Relaxed structures from a DFT study of CH2C(C)CH adsorbed on Al-terminated RuAl(100)

They can include metastable forms and reference structures, such as a clean host or a free molecule. Learned potentials proposed many of the starting structures, and made any amorphous part.

A slab (Al48C4H3Ru36), relaxed in rev-vdW-DF2 with the first 48 atoms held:
91
Lattice="10.7907 0 0 -4.1503 9.9606 0 0 0 25" pbc="T T F"
Al 0 0 6
Al 4.15 0.83 6
Al 8.3 1.66 6
Al 1.66 2.49 6
Al 5.81 3.32 6
Al -0.83 4.15 6
Al 3.32 4.98 6
Al 7.471 5.81 6
Al 0.83 6.64 6
Al 4.98 7.471 6
Al -1.66 8.3 6
Al 2.49 9.131 6
Ru 2.075 0.415 7.496
Ru 6.225 1.245 7.496
Ru -0.415 2.075 7.496
Ru 3.735 2.905 7.496
Ru 7.886 3.735 7.496
Ru 1.245 4.565 7.496
Ru 5.395 5.395 7.496
Ru -1.245 6.225 7.496
Ru 2.905 7.056 7.496
Ru 7.055 7.886 7.496
Ru 0.415 8.716 7.496
Ru 4.565 9.546 7.496
Al 0 0 8.993
Al 4.15 0.83 8.993
Al 8.3 1.66 8.993
Al 1.66 2.49 8.993
Al 5.81 3.32 8.993
Al -0.83 4.15 8.993
Al 3.32 4.98 8.993
Al 7.471 5.81 8.993
Al 0.83 6.64 8.993
Al 4.98 7.471 8.993
Al -1.66 8.3 8.993
Al 2.49 9.131 8.993
Ru 2.075 0.415 10.489
Ru 6.225 1.245 10.489
Ru -0.415 2.075 10.489
Ru 3.735 2.905 10.489
Ru 7.886 3.735 10.489
Ru 1.245 4.565 10.489
Ru 5.395 5.395 10.489
Ru -1.245 6.225 10.489
Ru 2.905 7.056 10.489
Ru 7.055 7.886 10.489
Ru 0.415 8.716 10.489
Ru 4.565 9.546 10.489
Al 4.148 0.835 11.968
Al 8.298 1.67 11.992
Al 1.66 2.482 11.976
Al 5.824 3.323 11.991
Al -0.839 4.142 11.993
Al 3.311 4.973 11.957
Al 7.472 5.799 11.989
Al 0.824 6.642 11.96
Al 4.985 7.498 11.969
Al -1.673 8.3 11.973
Al 2.494 9.136 11.965
Al 6.645 9.947 11.986
Ru 2.079 0.41 13.54
Ru 6.233 1.261 13.509
Ru -0.443 2.074 13.536
Ru 3.752 2.91 13.539
Ru 7.902 3.725 13.537
Ru 1.243 4.564 13.5
Ru 5.387 5.407 13.452
Ru -1.262 6.21 13.512
Ru 2.901 7.061 13.508
Ru 0.408 8.717 13.511
Ru 4.565 9.567 13.546
Ru 7.059 7.846 13.576
Al 0.003 0 14.795
Al 4.172 0.836 14.789
Al 1.647 2.503 14.774
Al 3.325 4.988 14.771
Al 0.818 6.633 14.766
Al 4.971 7.455 14.786
Al -1.651 8.274 14.8
Al 2.478 9.14 14.768
Al 5.772 3.352 14.938
Al 8.249 1.62 15.036
Al -0.759 4.218 14.983
Al 7.458 5.751 14.975
C 7.382 3.971 15.865
C 8.311 3.22 16.725
C -1.133 3.654 16.79
C 7.926 1.88 17.121
H 6.869 1.697 17.345
H -0.493 3.199 17.559
H 8.626 1.34 17.769

A slab (Al48C4H3Ru36), relaxed in rev-vdW-DF2 with the first 48 atoms held:
91
Lattice="10.7907 0 0 -4.1503 9.9606 0 0 0 25" pbc="T T F"
Al 0 0 6
Al 4.15 0.83 6
Al 8.3 1.66 6
Al 1.66 2.49 6
Al 5.81 3.32 6
Al -0.83 4.15 6
Al 3.32 4.98 6
Al 7.471 5.81 6
Al 0.83 6.64 6
Al 4.98 7.471 6
Al -1.66 8.3 6
Al 2.49 9.131 6
Ru 2.075 0.415 7.496
Ru 6.225 1.245 7.496
Ru -0.415 2.075 7.496
Ru 3.735 2.905 7.496
Ru 7.886 3.735 7.496
Ru 1.245 4.565 7.496
Ru 5.395 5.395 7.496
Ru -1.245 6.225 7.496
Ru 2.905 7.056 7.496
Ru 7.055 7.886 7.496
Ru 0.415 8.716 7.496
Ru 4.565 9.546 7.496
Al 0 0 8.993
Al 4.15 0.83 8.993
Al 8.3 1.66 8.993
Al 1.66 2.49 8.993
Al 5.81 3.32 8.993
Al -0.83 4.15 8.993
Al 3.32 4.98 8.993
Al 7.471 5.81 8.993
Al 0.83 6.64 8.993
Al 4.98 7.471 8.993
Al -1.66 8.3 8.993
Al 2.49 9.131 8.993
Ru 2.075 0.415 10.489
Ru 6.225 1.245 10.489
Ru -0.415 2.075 10.489
Ru 3.735 2.905 10.489
Ru 7.886 3.735 10.489
Ru 1.245 4.565 10.489
Ru 5.395 5.395 10.489
Ru -1.245 6.225 10.489
Ru 2.905 7.056 10.489
Ru 7.055 7.886 10.489
Ru 0.415 8.716 10.489
Ru 4.565 9.546 10.489
Al 4.18 0.858 11.983
Al 8.308 1.62 11.979
Al 1.664 2.504 11.966
Al 5.778 3.317 11.992
Al -0.818 4.143 11.968
Al 3.303 4.981 11.986
Al 7.448 5.808 11.979
Al 0.844 6.637 11.961
Al 4.991 7.443 11.966
Al -1.667 8.315 11.957
Al 2.487 9.167 11.969
Al -4.142 9.955 11.971
Ru 7.898 3.686 13.39
Ru -1.245 6.233 13.44
Ru 2.091 0.42 13.506
Ru -0.387 2.107 13.533
Ru 3.708 2.925 13.54
Ru 2.891 7.084 13.506
Ru 0.432 8.756 13.505
Ru 4.578 9.505 13.499
Ru 1.163 4.565 13.59
Ru 5.406 5.369 13.578
Ru 7.067 7.842 13.551
Ru 6.279 1.403 13.797
Al 4.117 0.84 14.808
Al 1.658 2.494 14.817
Al 3.239 5.036 14.767
Al 0.791 6.668 14.778
Al 4.986 7.429 14.794
Al -1.642 8.277 14.767
Al 2.497 9.144 14.789
Al -4.093 9.924 14.761
Al 7.538 5.731 14.934
Al 8.606 1.414 14.96
Al -1.032 4.221 15.029
C 7.338 2.806 15.167
Al 5.413 3.485 15.237
C 7.332 3.51 16.435
C 8.294 4.59 16.513
C 6.118 3.342 17.223
H 5.835 2.299 17.427
H 8.407 5.035 17.514
H 5.971 4.009 18.077

A slab (Al48C4H3Ru36), relaxed in rev-vdW-DF2 with the first 48 atoms held:
91
Lattice="10.7907 0 0 -4.1503 9.9606 0 0 0 25" pbc="T T F"
Al 0 0 6
Al 4.15 0.83 6
Al 8.3 1.66 6
Al 1.66 2.49 6
Al 5.81 3.32 6
Al -0.83 4.15 6
Al 3.32 4.98 6
Al 7.471 5.81 6
Al 0.83 6.64 6
Al 4.98 7.471 6
Al -1.66 8.3 6
Al 2.49 9.131 6
Ru 2.075 0.415 7.496
Ru 6.225 1.245 7.496
Ru -0.415 2.075 7.496
Ru 3.735 2.905 7.496
Ru 7.886 3.735 7.496
Ru 1.245 4.565 7.496
Ru 5.395 5.395 7.496
Ru -1.245 6.225 7.496
Ru 2.905 7.056 7.496
Ru 7.055 7.886 7.496
Ru 0.415 8.716 7.496
Ru 4.565 9.546 7.496
Al 0 0 8.993
Al 4.15 0.83 8.993
Al 8.3 1.66 8.993
Al 1.66 2.49 8.993
Al 5.81 3.32 8.993
Al -0.83 4.15 8.993
Al 3.32 4.98 8.993
Al 7.471 5.81 8.993
Al 0.83 6.64 8.993
Al 4.98 7.471 8.993
Al -1.66 8.3 8.993
Al 2.49 9.131 8.993
Ru 2.075 0.415 10.489
Ru 6.225 1.245 10.489
Ru -0.415 2.075 10.489
Ru 3.735 2.905 10.489
Ru 7.886 3.735 10.489
Ru 1.245 4.565 10.489
Ru 5.395 5.395 10.489
Ru -1.245 6.225 10.489
Ru 2.905 7.056 10.489
Ru 7.055 7.886 10.489
Ru 0.415 8.716 10.489
Ru 4.565 9.546 10.489
Al 10.776 0.005 11.963
Al 4.155 0.848 11.992
Al 8.319 1.665 11.978
Al 1.672 2.495 11.988
Al 5.8 3.315 11.993
Al -0.84 4.141 11.978
Al 3.328 4.973 11.991
Al 7.463 5.807 11.974
Al 0.824 6.65 11.969
Al 4.985 7.459 11.971
Al -1.655 8.287 11.96
Al 2.487 9.132 11.97
Ru 2.072 0.411 13.444
Ru 6.222 1.253 13.51
Ru 3.746 2.929 13.539
Ru 7.872 3.73 13.534
Ru 1.254 4.557 13.504
Ru 5.387 5.359 13.54
Ru -1.254 6.228 13.527
Ru 2.904 7.056 13.502
Ru 7.052 7.883 13.521
Ru 0.405 8.739 13.545
Ru 4.576 9.54 13.525
Ru -0.371 2.082 13.573
Al 0.035 -0.001 14.791
Al 8.306 1.653 14.774
Al -0.823 4.161 14.792
Al 7.45 5.803 14.795
Al 0.832 6.639 14.769
Al 4.968 7.439 14.783
Al -1.671 8.327 14.786
Al 2.492 9.136 14.783
Al 4.127 0.81 14.939
Al 1.713 2.473 14.968
Al 5.855 3.276 15.047
Al 3.243 5.051 14.999
C 3.488 2.418 15.861
C 4.188 3.364 16.745
C 3.685 4.676 16.844
C 5.557 3.027 17.114
H 5.762 1.981 17.375
H 4.099 5.325 17.629
H 6.072 3.748 17.762

A slab (Al48C4H3Ru36), relaxed in rev-vdW-DF2 with the first 48 atoms held:
91
Lattice="10.7907 0 0 -4.1503 9.9606 0 0 0 25" pbc="T T F"
Al 0 0 6
Al 4.15 0.83 6
Al 8.3 1.66 6
Al 1.66 2.49 6
Al 5.81 3.32 6
Al -0.83 4.15 6
Al 3.32 4.98 6
Al 7.471 5.81 6
Al 0.83 6.64 6
Al 4.98 7.471 6
Al -1.66 8.3 6
Al 2.49 9.131 6
Ru 2.075 0.415 7.496
Ru 6.225 1.245 7.496
Ru -0.415 2.075 7.496
Ru 3.735 2.905 7.496
Ru 7.886 3.735 7.496
Ru 1.245 4.565 7.496
Ru 5.395 5.395 7.496
Ru -1.245 6.225 7.496
Ru 2.905 7.056 7.496
Ru 7.055 7.886 7.496
Ru 0.415 8.716 7.496
Ru 4.565 9.546 7.496
Al 0 0 8.993
Al 4.15 0.83 8.993
Al 8.3 1.66 8.993
Al 1.66 2.49 8.993
Al 5.81 3.32 8.993
Al -0.83 4.15 8.993
Al 3.32 4.98 8.993
Al 7.471 5.81 8.993
Al 0.83 6.64 8.993
Al 4.98 7.471 8.993
Al -1.66 8.3 8.993
Al 2.49 9.131 8.993
Ru 2.075 0.415 10.489
Ru 6.225 1.245 10.489
Ru -0.415 2.075 10.489
Ru 3.735 2.905 10.489
Ru 7.886 3.735 10.489
Ru 1.245 4.565 10.489
Ru 5.395 5.395 10.489
Ru -1.245 6.225 10.489
Ru 2.905 7.056 10.489
Ru 7.055 7.886 10.489
Ru 0.415 8.716 10.489
Ru 4.565 9.546 10.489
Al 0.012 0 11.97
Al 4.151 0.841 11.993
Al 8.297 1.662 11.969
Al 1.669 2.486 11.991
Al 5.796 3.31 11.992
Al -0.841 4.152 11.969
Al 3.321 4.967 11.988
Al 7.485 5.811 11.96
Al 0.834 6.653 11.978
Al 4.97 7.482 11.963
Al -1.66 8.309 11.974
Al 2.492 9.111 11.978
Ru 5.398 5.4 13.444
Ru 2.106 0.437 13.539
Ru 6.217 1.245 13.51
Ru -0.416 2.076 13.501
Ru 3.717 2.886 13.539
Ru 7.86 3.735 13.545
Ru 1.256 4.56 13.504
Ru -1.251 6.232 13.527
Ru 7.056 7.89 13.522
Ru 0.414 8.73 13.535
Ru 4.574 9.538 13.525
Ru 2.916 7.012 13.573
Al 0.024 0.023 14.782
Al 8.296 1.656 14.783
Al -0.828 4.148 14.769
Al 7.442 5.81 14.786
Al 0.823 6.629 14.792
Al 4.994 7.439 14.791
Al -1.662 8.321 14.795
Al 2.498 9.127 14.774
Al 5.821 3.35 14.938
Al 4.209 0.806 15.046
Al 1.566 2.534 14.999
Al 3.356 4.938 14.968
C 4.091 3.318 15.86
C 3.489 2.307 16.743
C 2.085 2.262 16.842
C 4.329 1.175 17.114
H 5.374 1.392 17.371
H 1.647 1.627 17.626
H 3.864 0.421 17.761

A slab (Al48C4H3Ru36), relaxed in rev-vdW-DF2 with the first 48 atoms held:
91
Lattice="10.7907 0 0 -4.1503 9.9606 0 0 0 25" pbc="T T F"
Al 0 0 6
Al 4.15 0.83 6
Al 8.3 1.66 6
Al 1.66 2.49 6
Al 5.81 3.32 6
Al -0.83 4.15 6
Al 3.32 4.98 6
Al 7.471 5.81 6
Al 0.83 6.64 6
Al 4.98 7.471 6
Al -1.66 8.3 6
Al 2.49 9.131 6
Ru 2.075 0.415 7.496
Ru 6.225 1.245 7.496
Ru -0.415 2.075 7.496
Ru 3.735 2.905 7.496
Ru 7.886 3.735 7.496
Ru 1.245 4.565 7.496
Ru 5.395 5.395 7.496
Ru -1.245 6.225 7.496
Ru 2.905 7.056 7.496
Ru 7.055 7.886 7.496
Ru 0.415 8.716 7.496
Ru 4.565 9.546 7.496
Al 0 0 8.993
Al 4.15 0.83 8.993
Al 8.3 1.66 8.993
Al 1.66 2.49 8.993
Al 5.81 3.32 8.993
Al -0.83 4.15 8.993
Al 3.32 4.98 8.993
Al 7.471 5.81 8.993
Al 0.83 6.64 8.993
Al 4.98 7.471 8.993
Al -1.66 8.3 8.993
Al 2.49 9.131 8.993
Ru 2.075 0.415 10.489
Ru 6.225 1.245 10.489
Ru -0.415 2.075 10.489
Ru 3.735 2.905 10.489
Ru 7.886 3.735 10.489
Ru 1.245 4.565 10.489
Ru 5.395 5.395 10.489
Ru -1.245 6.225 10.489
Ru 2.905 7.056 10.489
Ru 7.055 7.886 10.489
Ru 0.415 8.716 10.489
Ru 4.565 9.546 10.489
Al 0.004 0.018 11.992
Al 4.169 0.835 11.978
Al 8.312 1.664 11.988
Al 1.65 2.485 11.993
Al 5.8 3.311 11.978
Al -0.822 4.143 11.991
Al 3.312 4.977 11.974
Al 7.464 5.819 11.969
Al 0.835 6.629 11.971
Al 4.985 7.457 11.96
Al -1.663 8.302 11.969
Al 2.475 9.136 11.963
Ru 4.562 9.541 13.444
Ru 2.072 0.422 13.51
Ru -0.405 2.099 13.539
Ru 3.721 2.9 13.534
Ru 7.894 3.727 13.504
Ru 1.236 4.528 13.541
Ru 5.386 5.398 13.527
Ru -1.247 6.226 13.502
Ru 2.901 7.053 13.522
Ru 7.046 7.909 13.545
Ru 0.425 8.71 13.525
Ru 6.269 1.252 13.573
Al 4.156 0.823 14.774
Al 5.818 3.331 14.792
Al 3.301 4.973 14.796
Al 7.473 5.809 14.769
Al 0.818 6.609 14.783
Al 4.969 7.496 14.786
Al -1.658 8.306 14.783
Al 2.525 9.13 14.791
Al 6.617 9.94 14.938
Al 8.353 1.643 14.968
Al 1.705 2.444 15.047
Al -0.908 4.22 14.999
C -0.661 1.587 15.86
C 0.04 2.532 16.744
C -0.461 3.845 16.843
C 1.408 2.194 17.115
H 1.61 1.147 17.374
H -0.047 4.493 17.628
H 1.924 2.914 17.763
